Relaxed structures from a DFT study of these cases:
- (diisopropylamino)silane adsorbed on amorphous SiO2 with 4.1 OH per nm²
- the reaction O-H* + SiH3(NiPr2) → O-SiH3* + HNiPr2 (SiH3(NiPr2) = (diisopropylamino)silane) on amorphous SiO2 with 4.1 OH per nm²
- the reaction O-H* + SiH3(NiPr2) → O-SiH2(NiPr2)* + H2 (SiH3(NiPr2) = (diisopropylamino)silane) on amorphous SiO2 with 4.1 OH per nm²

They can include metastable forms and reference structures, such as a clean host or a free molecule. Learned potentials proposed many of the starting structures, and made any amorphous part.

A slab (C6H27NO60Si30), relaxed in r2SCAN+rVV10 with the first 34 atoms held:
124
Lattice="12.0481 0 0 -0.1842 12.0409 0 0 0 32.5" pbc="T T F"
H 6.495 8.504 6
H 1.397 2.37 6.221
H 5.891 4.253 6.189
H 11.44 11.547 6.236
O 0.269 11.591 6.618
O 0.771 2.226 6.933
O 8.161 3.645 7.092
H 10.633 4.226 7.212
Si 6.606 3.958 7.436
Si 6.571 8.685 7.449
Si 0.771 0.764 7.654
O 7.192 10.182 7.744
H 2.94 4.14 7.884
Si 9.444 3.98 8.027
O 5.941 2.668 8.148
O 7.549 7.546 8.092
O 5.076 8.57 8.086
O 2.237 0.405 8.21
O 6.488 5.182 8.481
O 9.145 0.083 8.704
O 11.695 0.874 8.784
O 9.067 5.368 8.81
O 3.884 10.753 8.875
O 9.703 2.679 8.951
Si 7.654 6.183 8.968
Si 7.948 10.878 9.001
Si 3.326 0.06 9.347
Si 10.2 1.178 9.301
Si 4.285 9.267 9.312
O 8.806 9.659 9.647
O 2.968 8.441 9.835
O 6.863 11.426 10.101
O 5.329 9.28 10.562
O 2.308 11.819 10.685
Si 3.014 4.297 9.33
O 3.014 5.893 9.46
O 4.473 1.163 9.661
Si 5.366 2.515 9.669
O 4.381 3.745 9.989
O 1.8 3.6 10.151
O 7.325 6.422 10.536
Si 2.847 7.02 10.573
O 6.535 2.629 10.804
O 10.358 1.101 10.904
Si 9.201 9.475 11.211
O 1.402 6.783 11.277
O 10.69 10.003 11.473
O 11.737 3.278 11.574
O 4.131 7.03 11.579
Si 1.307 3.318 11.671
O 9.006 7.964 11.718
Si 7.11 11.492 11.704
O 9.05 3.178 11.795
Si 10.461 2.359 11.929
Si 4.962 8.4 11.91
O 7.97 0.863 12.025
Si 7.611 2.435 12.007
Si 7.662 7.083 11.966
Si 2.018 0.291 12.14
O 8.183 10.361 12.103
O 1.967 1.923 12.208
O 0.338 11.801 12.376
O 6.408 7.991 12.494
O 1.713 4.58 12.64
O 5.872 11.325 12.73
Si 1.185 6.124 12.751
O 3.972 9.262 12.846
Si 11.432 10.579 12.786
O 7.958 6.044 13.162
O 0.247 9.325 13.324
O 2.778 11.635 13.263
O 10.734 1.812 13.419
O 11.733 6.126 13.383
O 7.115 2.752 13.514
O 1.97 7.197 13.699
O 10.35 11.202 13.846
Si 3.379 10.287 13.95
Si 1.181 8.479 14.347
H 7.997 10.361 14.427
Si 5.957 11.273 14.382
Si 10.279 0.668 14.458
Si 8.288 6.421 14.72
O 8.723 0.921 14.782
H 1.575 3.092 14.831
O 9.738 7.165 14.753
Si 7.369 1.846 14.866
Si 11.244 6.61 14.877
O 2.283 9.523 14.876
O 7.139 10.255 14.855
O 4.578 10.671 14.941
O 6.211 0.725 14.959
H 7.031 8.254 15.162
H 1.938 1.441 15.358
O 7.15 7.323 15.402
O 0.159 7.817 15.418
C 2.053 2.497 15.61
H 3.123 2.724 15.607
O 8.443 5.046 15.584
H 2.999 5.625 15.554
O 11.195 0.848 15.782
H 9.347 4.893 15.901
O 11.292 5.375 15.917
H 7.593 3.678 16.063
O 7.303 2.751 16.177
H 10.987 0.319 16.554
C 3.079 5.955 16.59
H 4.086 6.348 16.747
H 2.373 6.776 16.748
H 0.35 2.533 16.864
C 1.41 2.784 16.963
H 3.511 4.014 17.331
N 1.455 4.216 17.313
Si -0.021 5.036 17.392
C 2.788 4.805 17.546
H 1.869 0.848 17.8
H 11.007 4.174 18.032
C 1.985 1.9 18.066
H 0.153 6.332 18.082
H 3.052 2.081 18.213
H 1.473 2.08 19.013
C 2.98 5.222 19.001
H 4.001 5.57 19.17
H 2.301 6.037 19.263
H 2.783 4.386 19.672

A slab (C6H27NO60Si30), relaxed in r2SCAN+rVV10 with the first 34 atoms held:
124
Lattice="12.0481 0 0 -0.1842 12.0409 0 0 0 32.5" pbc="T T F"
H 6.495 8.504 6
H 1.397 2.37 6.221
H 5.891 4.253 6.189
H 11.44 11.547 6.236
O 0.269 11.59 6.618
O 0.771 2.226 6.933
O 8.161 3.645 7.092
H 10.634 4.226 7.212
Si 6.606 3.958 7.436
Si 6.571 8.685 7.449
Si 0.771 0.764 7.654
O 7.192 10.182 7.744
H 2.94 4.14 7.884
Si 9.444 3.98 8.027
O 5.941 2.668 8.148
O 7.549 7.546 8.092
O 5.076 8.57 8.086
O 2.237 0.405 8.21
O 6.488 5.182 8.481
O 9.145 0.083 8.704
O 11.695 0.874 8.784
O 9.067 5.368 8.81
O 3.884 10.753 8.875
O 9.703 2.679 8.951
Si 7.654 6.183 8.968
Si 7.948 10.878 9.001
Si 3.326 0.06 9.347
Si 10.2 1.178 9.301
Si 4.285 9.267 9.312
O 8.806 9.659 9.647
O 2.968 8.441 9.835
O 6.863 11.426 10.101
O 5.329 9.28 10.562
O 2.308 11.819 10.685
Si 3.014 4.291 9.328
O 3.011 5.887 9.46
O 4.471 1.163 9.66
Si 5.365 2.514 9.67
O 4.382 3.744 9.99
O 1.803 3.581 10.142
O 7.319 6.42 10.535
Si 2.851 7.019 10.567
O 6.524 2.618 10.813
O 10.338 1.087 10.903
Si 9.198 9.471 11.214
O 1.402 6.797 11.261
O 11.717 3.266 11.533
O 10.685 9.99 11.499
O 4.133 7.026 11.575
Si 1.283 3.306 11.653
O 8.999 7.959 11.716
Si 7.105 11.485 11.706
O 9.033 3.175 11.777
Si 10.441 2.356 11.915
Si 4.96 8.399 11.91
Si 7.6 2.432 12.017
Si 7.655 7.081 11.965
Si 2.005 0.28 12.141
O 7.952 0.858 12.055
O 8.18 10.359 12.101
O 1.941 1.917 12.217
O 0.329 11.784 12.371
O 6.404 7.989 12.495
O 1.665 4.578 12.616
Si 1.162 6.13 12.723
O 5.861 11.304 12.724
O 3.962 9.255 12.845
Si 11.421 10.575 12.813
O 7.949 6.041 13.162
O 11.696 6.168 13.312
O 2.761 11.625 13.27
O 10.719 1.83 13.407
O 0.228 9.322 13.369
O 7.12 2.766 13.527
O 1.956 7.171 13.703
O 10.349 11.224 13.866
Si 3.368 10.274 13.954
H 3.585 2.995 14.203
Si 1.171 8.453 14.367
Si 5.956 11.262 14.375
Si 10.309 0.69 14.481
H 8.023 10.401 14.533
H 3.328 4.695 14.614
Si 8.262 6.418 14.723
O 8.765 0.994 14.848
Si 11.229 6.58 14.831
O 9.724 7.137 14.773
O 6.236 0.715 14.939
Si 7.372 1.859 14.88
O 2.288 9.49 14.883
O 7.13 10.244 14.863
O 4.572 10.672 14.936
C 3.457 3.697 15.03
H 1.426 3.057 15.185
H 7.026 8.266 15.159
O 7.13 7.332 15.393
O 0.154 7.754 15.423
H 4.382 3.675 15.609
O 8.391 5.045 15.594
O 11.279 0.746 15.769
H 9.305 4.85 15.85
O 11.287 5.261 15.769
C 2.255 3.272 15.875
H 2.9 1.206 15.956
H 7.514 3.69 16.085
O 7.23 2.762 16.19
H 11.284 1.542 16.31
H 3.029 6.718 16.305
C 2.581 1.993 16.643
N 1.77 4.352 16.769
Si 0.105 4.549 17
H 11.465 3.228 17.081
H 1.717 1.631 17.204
H 3.401 2.168 17.343
H 3.748 4.602 17.311
C 2.826 6.518 17.358
C 2.787 5.016 17.619
H 1.872 6.984 17.619
H 3.606 6.995 17.954
H 11.896 5.346 18.214
C 2.623 4.708 19.106
H 2.566 3.632 19.276
H 1.722 5.169 19.513
H 3.475 5.098 19.666

A slab (C6H29NO60Si30), relaxed in r2SCAN+rVV10 with the first 34 atoms held:
126
Lattice="12.0481 0 0 -0.1842 12.0409 0 0 0 32.5" pbc="T T F"
H 6.495 8.504 6
H 1.397 2.37 6.221
H 5.891 4.253 6.189
H 11.44 11.547 6.236
O 0.269 11.591 6.618
O 0.771 2.226 6.933
O 8.161 3.645 7.092
H 10.633 4.226 7.212
Si 6.606 3.958 7.436
Si 6.571 8.685 7.449
Si 0.771 0.764 7.654
O 7.192 10.182 7.744
H 2.94 4.14 7.884
Si 9.444 3.98 8.027
O 5.941 2.668 8.148
O 7.549 7.546 8.092
O 5.076 8.57 8.086
O 2.237 0.405 8.21
O 6.488 5.182 8.481
O 9.145 0.083 8.704
O 11.695 0.874 8.784
O 9.067 5.368 8.81
O 3.884 10.753 8.875
O 9.703 2.679 8.951
Si 7.654 6.183 8.968
Si 7.948 10.878 9.001
Si 3.326 0.06 9.347
Si 10.2 1.178 9.301
Si 4.285 9.267 9.312
O 8.806 9.659 9.647
O 2.968 8.441 9.835
O 6.863 11.426 10.101
O 5.329 9.28 10.562
O 2.308 11.819 10.685
Si 3.023 4.296 9.329
O 3.023 5.892 9.453
O 4.469 1.164 9.658
Si 5.364 2.511 9.663
O 4.392 3.748 9.991
O 1.818 3.589 10.154
O 7.317 6.42 10.534
Si 2.848 7.018 10.567
O 6.537 2.596 10.79
O 10.347 1.096 10.903
Si 9.195 9.469 11.218
O 1.398 6.779 11.255
O 11.735 3.278 11.531
O 10.667 10.015 11.531
O 4.131 7.026 11.574
O 9.039 3.181 11.747
Si 1.302 3.316 11.668
O 9 7.955 11.711
Si 7.104 11.484 11.701
Si 10.454 2.375 11.903
Si 4.962 8.396 11.908
Si 7.616 2.427 11.986
Si 7.658 7.072 11.968
Si 2.005 0.283 12.143
O 7.963 0.85 12.072
O 8.165 10.348 12.105
O 1.954 1.92 12.224
O 0.324 11.801 12.39
O 6.404 7.984 12.495
O 1.69 4.585 12.636
Si 1.158 6.135 12.732
O 5.848 11.302 12.701
Si 11.392 10.614 12.847
O 3.971 9.25 12.851
O 7.944 6.024 13.154
O 11.705 6.156 13.338
O 2.762 11.62 13.27
O 10.709 1.87 13.404
O 0.182 9.364 13.432
O 7.115 2.782 13.482
O 1.948 7.208 13.679
O 10.31 11.294 13.883
Si 3.366 10.268 13.955
H 3.812 4.762 14.14
H 5.546 4.418 14.185
H 4.969 6.083 14.222
Si 5.959 11.258 14.348
Si 1.147 8.461 14.382
H 8.01 10.35 14.408
Si 10.299 0.764 14.505
C 4.763 5.071 14.573
Si 8.275 6.375 14.726
O 9.709 7.149 14.748
O 7.15 10.265 14.838
O 6.253 0.722 14.887
O 8.785 1.154 14.942
Si 7.343 1.91 14.856
Si 11.206 6.56 14.864
O 2.284 9.493 14.885
O 4.579 10.677 14.93
H 4.04 2.606 15.01
H 7.069 8.241 15.183
H 2.117 4.13 15.314
O 7.131 7.298 15.393
O 0.161 7.727 15.435
H 1.609 2.463 15.52
O 8.516 5.03 15.578
O 11.297 0.807 15.774
H 7.869 4.316 15.787
O 11.272 5.274 15.839
C 2.229 3.255 15.949
C 3.672 2.761 16.032
H 10.387 4.907 16
O 7.079 2.903 16.094
C 4.733 5.092 16.094
H 3.132 0.69 16.164
H 11.298 1.59 16.329
H 6.087 3.154 16.328
H 2.693 5.886 16.265
H 3.981 7.093 16.258
H 5.709 5.455 16.432
C 3.704 6.097 16.612
C 3.7 1.416 16.746
N 4.625 3.71 16.685
H 4.712 1.031 16.866
H 1.837 3.5 16.939
H 3.227 1.48 17.731
H 3.685 6.136 17.704
Si 4.729 3.7 18.446
H 5.611 4.835 18.794
H 5.344 2.437 18.906
H 3.418 3.866 19.125
